Relaxed structures from a DFT study of a 4-layer stack of MoSe2 in AbA BcB CbC BaB stacking; sites lettered from the bottom, anions in capitals

They can include metastable forms, forms that only their symmetry keeps from distorting, and reference structures, such as a clean host or a free molecule. Many lattices were held, and may come from another functional.

A free-standing sheet (4 Mo and 8 Se atoms), relaxed in r2SCAN+rVV10:
12
Lattice="2.8598 -1.6511 0 2.8598 1.6511 0 0 0 37" pbc="T T F"
Se 0 0 6.977
Mo 1.907 0 8.637
Se 0 0 10.299
Se 1.907 0 13.552
Mo 3.813 0 15.213
Se 1.907 0 16.875
Se 3.813 0 20.124
Mo 1.907 0 21.786
Se 3.813 0 23.447
Se 1.907 0 26.702
Mo 0 0 28.363
Se 1.907 0 30.024

A free-standing sheet (4 Mo and 8 Se atoms), relaxed in rev-vdW-DF2:
12
Lattice="2.8525 -1.6469 0 2.8525 1.6469 0 0 0 38" pbc="T T F"
Se 0 0 7.545
Mo 1.902 0 9.223
Se 0 0 10.904
Se 1.902 0 14.057
Mo 3.803 0 15.736
Se 1.902 0 17.418
Se 3.803 0 20.582
Mo 1.902 0 22.262
Se 3.803 0 23.943
Se 1.902 0 27.098
Mo 0 0 28.777
Se 1.902 0 30.456

A free-standing sheet (4 Mo and 8 Se atoms), relaxed in optB86b-vdW:
12
Lattice="2.8502 -1.6456 0 2.8502 1.6456 0 0 0 38" pbc="T T F"
Se 0 0 7.525
Mo 1.9 0 9.204
Se 0 0 10.885
Se 1.9 0 14.051
Mo 3.8 0 15.731
Se 1.9 0 17.413
Se 3.8 0 20.587
Mo 1.9 0 22.268
Se 3.8 0 23.949
Se 1.9 0 27.116
Mo 0 0 28.796
Se 1.9 0 30.475

A free-standing sheet (4 Mo and 8 Se atoms), relaxed in LDA:
12
Lattice="2.8095 -1.6221 0 2.8095 1.6221 0 0 0 37" pbc="T T F"
Se 0 0 7.278
Mo 1.873 0 8.939
Se 0 0 10.604
Se 1.873 0 13.645
Mo 3.746 0 15.308
Se 1.873 0 16.974
Se 3.746 0 20.025
Mo 1.873 0 21.69
Se 3.746 0 23.354
Se 1.873 0 26.398
Mo 0 0 28.061
Se 1.873 0 29.723
